Relaxed structures: Fddd RuAl2(111) on P63/m Si3N4(10-10)

2 cells of RuAl2(111) on 2 of Si3N4(10-10), with [01-1] along [0001]; the film is strained by +3.4% and −4.5% in the plane and +0.8% along its normal. The learned potential PET-MAD placed the film on the substrate, for up to three pairs of terminations. DFT then relaxed up to 6 Å on each side of the interface, with the rest of the substrate held and the rest of the film rigid, and the same atoms of each slab alone.

The interface (48 Al, 48 N, 24 Ru and 36 Si atoms), relaxed in r2SCAN+rVV10:
156
Lattice="5.8054 0 0 0 7.5971 0 0 0 56" pbc="T T F"
N 2.179 3.792 7.578
N 5.082 3.792 7.578
N 2.175 6.566 7.696
N 5.078 6.566 7.696
Si 0.724 7.366 7.757
Si 3.627 7.366 7.757
N 0.725 1.39 7.879
N 3.628 1.39 7.879
Si 2.177 2.332 8.284
Si 5.08 2.332 8.284
Si 2.178 5.009 8.651
Si 5.08 5.009 8.651
N 0.726 5.274 9.607
N 3.629 5.274 9.607
N 2.177 2.349 10.04
N 5.08 2.349 10.04
Si 0.726 2.409 10.983
Si 3.629 2.409 10.983
Si 0.724 5.399 11.343
Si 3.627 5.399 11.343
N 2.175 6.233 11.785
N 5.078 6.233 11.785
N 0.725 1.015 12.002
N 3.628 1.015 12.002
N 0.725 3.803 12.007
N 3.628 3.803 12.007
Si 2.177 0.215 12.494
Si 5.08 0.215 12.494
Si 0.726 3.583 13.73
Si 3.628 3.583 13.73
N 2.177 0 14.208
N 5.08 0 14.208
N 2.177 2.776 14.229
N 5.08 2.776 14.229
N 0.726 5.169 14.43
N 3.628 5.169 14.43
Si 2.177 6.005 14.879
Si 5.08 6.005 14.879
Si 2.177 1.377 15.252
Si 5.08 1.377 15.252
N 0.726 1.406 16.201
N 3.628 1.406 16.201
N 2.177 6.191 16.602
N 5.08 6.191 16.602
Si 0.726 6.22 17.551
Si 3.628 6.22 17.551
Si 0.726 1.592 17.924
Si 3.628 1.592 17.924
N 2.177 2.428 18.373
N 5.08 2.428 18.373
N 0.726 0 18.595
N 3.628 0 18.595
N 0.726 4.821 18.574
N 3.628 4.821 18.574
Si 2.177 4.014 19.073
Si 5.08 4.014 19.073
Si 0.726 7.382 20.309
Si 3.628 7.382 20.309
N 2.184 3.81 20.794
N 5.078 3.816 20.792
N 2.178 6.579 20.823
N 5.08 6.579 20.829
N 3.629 1.384 20.942
N 0.728 1.387 20.97
Si 2.189 2.203 21.435
Si 5.07 2.206 21.42
Si 2.187 5.181 21.847
Si 5.077 5.181 21.858
N 0.735 5.198 22.805
N 3.627 5.228 22.833
N 5.043 2.343 23.129
N 2.214 2.324 23.15
Si 0.712 2.171 24
Si 3.644 2.208 24.141
Si 0.777 5.169 24.52
N 0.704 0.607 24.644
Si 3.6 5.176 24.574
N 3.654 0.749 25.129
N 0.745 3.51 25.158
N 3.625 3.563 25.235
N 5.105 5.82 25.229
N 2.174 5.944 25.208
Si 2.051 0.138 25.733
Si 5.223 0.035 25.769
Al 5.165 4.048 26.436
Al 1.891 2.949 26.676
Al 1.94 5.799 27.548
Ru 0.741 0.404 27.741
Al 4.549 1.766 27.765
Ru 3.513 4.027 28.183
Ru 0.57 3.497 28.741
Al 5.454 5.781 28.886
Ru 3.514 7.198 28.905
Al 2.458 1.874 29.136
Al 5.315 1.113 30.088
Al 2.343 4.957 30.101
Al 4.46 3.531 30.449
Al 1.563 7.32 30.425
Al 4.323 6.518 31.225
Al 1.416 2.766 31.296
Ru 3.329 1.224 31.648
Ru 0.419 5.019 31.65
Ru 0.367 0.514 32.523
Ru 3.27 4.312 32.523
Al 5.177 2.768 32.859
Al 2.275 6.567 32.859
Al 2.169 2.015 33.742
Al 5.072 5.813 33.742
Al 4.212 0.582 34.117
Al 1.31 4.381 34.117
Al 4.101 3.629 35.002
Al 1.198 7.428 35.002
Ru 0.205 2.087 35.336
Ru 3.108 5.886 35.336
Ru 3.052 1.361 36.229
Ru 0.149 5.16 36.229
Al 2.057 3.616 36.564
Al 4.96 7.414 36.564
Al 4.854 2.862 37.448
Al 1.951 6.66 37.448
Al 1.092 1.429 37.823
Al 3.994 5.228 37.823
Al 3.883 0.678 38.707
Al 0.981 4.477 38.707
Ru 2.89 2.934 39.042
Ru 5.793 6.733 39.042
Ru 5.737 2.208 39.934
Ru 2.834 6.007 39.934
Al 1.839 0.664 40.27
Al 4.742 4.463 40.27
Al 1.734 3.709 41.153
Al 4.636 7.508 41.153
Al 3.777 2.277 41.528
Al 0.874 6.075 41.528
Al 0.763 1.525 42.412
Al 3.666 5.324 42.412
Ru 5.575 3.781 42.747
Ru 2.673 7.58 42.747
Ru 2.607 3.064 43.61
Ru 5.509 6.863 43.61
Al 4.527 1.532 43.996
Al 1.624 5.331 43.996
Al 1.512 0.743 44.857
Al 4.415 4.541 44.857
Al 0.662 3.119 45.28
Al 3.564 6.917 45.28
Al 3.321 2.403 46.076
Al 0.419 6.202 46.076
Ru 5.336 0.903 46.365
Ru 2.434 4.701 46.365
Ru 2.438 0.146 47.332
Ru 5.34 3.945 47.332
Al 1.242 2.263 47.846
Al 4.145 6.062 47.846
Al 4.133 1.805 48.37
Al 1.231 5.603 48.37

The strained slab of Fddd RuAl2(111) alone (48 Al and 24 Ru atoms), relaxed in r2SCAN+rVV10:
72
Lattice="5.8054 0 0 0 7.5971 0 0 0 34.56" pbc="T T F"
Al 1.98 2.303 6.538
Al 4.882 6.102 6.539
Al 4.846 1.889 7.077
Al 1.943 5.687 7.077
Ru 0.75 0.212 7.6
Ru 3.653 4.011 7.6
Ru 0.731 3.279 8.509
Ru 3.633 7.077 8.509
Al 2.763 1.788 8.857
Al 5.666 5.587 8.857
Al 5.382 1.06 9.636
Al 2.48 4.858 9.637
Al 4.557 3.452 10.064
Al 1.654 7.251 10.064
Al 1.512 2.655 10.915
Al 4.415 6.454 10.915
Ru 3.438 1.127 11.291
Ru 0.535 4.925 11.291
Ru 0.469 0.422 12.167
Ru 3.372 4.22 12.167
Al 5.28 2.676 12.502
Al 2.377 6.475 12.502
Al 2.271 1.922 13.386
Al 5.174 5.721 13.386
Al 4.314 0.49 13.761
Al 1.412 4.288 13.761
Al 4.203 3.537 14.645
Al 1.3 7.335 14.645
Ru 0.307 1.995 14.98
Ru 3.21 5.793 14.98
Ru 3.154 1.269 15.872
Ru 0.251 5.067 15.872
Al 2.159 3.523 16.208
Al 5.062 7.322 16.208
Al 4.956 2.769 17.092
Al 2.054 6.568 17.092
Al 1.194 1.337 17.466
Al 4.097 5.136 17.466
Al 3.985 0.586 18.35
Al 1.083 4.384 18.35
Ru 2.992 2.842 18.685
Ru 0.09 6.64 18.685
Ru 0.034 2.116 19.578
Ru 2.937 5.914 19.578
Al 1.941 0.572 19.913
Al 4.844 4.37 19.913
Al 1.836 3.617 20.797
Al 4.739 7.415 20.797
Al 3.879 2.184 21.172
Al 0.976 5.983 21.172
Al 0.865 1.433 22.056
Al 3.768 5.231 22.056
Ru 5.677 3.689 22.391
Ru 2.775 7.487 22.391
Ru 2.709 2.972 23.254
Ru 5.611 6.77 23.254
Al 4.629 1.44 23.64
Al 1.726 5.238 23.64
Al 1.614 0.65 24.501
Al 4.517 4.449 24.501
Al 0.764 3.026 24.924
Al 3.666 6.825 24.924
Al 3.424 2.311 25.72
Al 0.521 6.109 25.72
Ru 5.439 0.81 26.009
Ru 2.536 4.609 26.009
Ru 2.54 0.054 26.975
Ru 5.442 3.852 26.975
Al 1.344 2.171 27.49
Al 4.247 5.969 27.49
Al 4.235 1.712 28.014
Al 1.333 5.511 28.014
